Relaxed structures: P42/mnm RuO2(100) on F-43m ZnS(110)

3 cells of RuO2(100) on 2 of ZnS(110), with [01-1] along [001]; the film is strained by −0.3% and −1.9% in the plane and +1.6% along its normal. The learned potential PET-MAD placed the film on the substrate, for up to three pairs of terminations. DFT then relaxed up to 6 Å on each side of the interface, with the rest of the substrate held and the rest of the film rigid, and the same atoms of each slab alone.

The strained slab of P42/mnm RuO2(100) alone (36 O and 18 Ru atoms), relaxed in r2SCAN+rVV10:
54
Lattice="0 5.3705 0 -7.595 0 0 0 0 26.88" pbc="T T F"
O -3.566 0.762 6.819
O -1.035 2.552 6.819
O -6.098 4.342 6.819
Ru -1.975 1.196 7.76
Ru -7.038 2.986 7.76
Ru -4.507 4.777 7.76
O -0.144 1.292 8.598
O -5.207 3.082 8.598
O -2.675 4.873 8.598
O -5.222 0.417 9.177
O -2.69 2.207 9.177
O -0.159 3.997 9.177
Ru -6.993 0.238 10.031
Ru -4.462 2.028 10.031
Ru -1.93 3.818 10.031
O -1.174 0.064 10.894
O -6.237 1.854 10.894
O -3.706 3.644 10.894
O -3.707 0.964 11.448
O -1.175 2.755 11.448
O -6.239 4.545 11.448
Ru -1.941 1.151 12.312
Ru -7.004 2.941 12.312
Ru -4.473 4.731 12.312
O -0.173 1.332 13.177
O -5.236 3.122 13.177
O -2.705 4.912 13.177
O -5.239 0.437 13.699
O -2.707 2.228 13.699
O -0.176 4.018 13.699
Ru -6.997 0.251 14.575
Ru -4.465 2.041 14.575
Ru -1.933 3.831 14.575
O -1.169 0.063 15.435
O -6.232 1.853 15.435
O -3.7 3.643 15.435
O -3.701 0.956 15.987
O -1.169 2.746 15.987
O -6.233 4.536 15.987
Ru -1.93 1.137 16.853
Ru -6.993 2.927 16.853
Ru -4.462 4.717 16.853
O -0.159 1.317 17.713
O -5.223 3.107 17.713
O -2.691 4.897 17.713
O -5.209 0.407 18.288
O -2.677 2.197 18.288
O -0.146 3.987 18.288
Ru -7.039 0.306 19.13
Ru -4.507 2.096 19.13
Ru -1.975 3.886 19.13
O -6.115 1.682 20.048
O -3.583 3.472 20.048
O -1.052 5.262 20.048
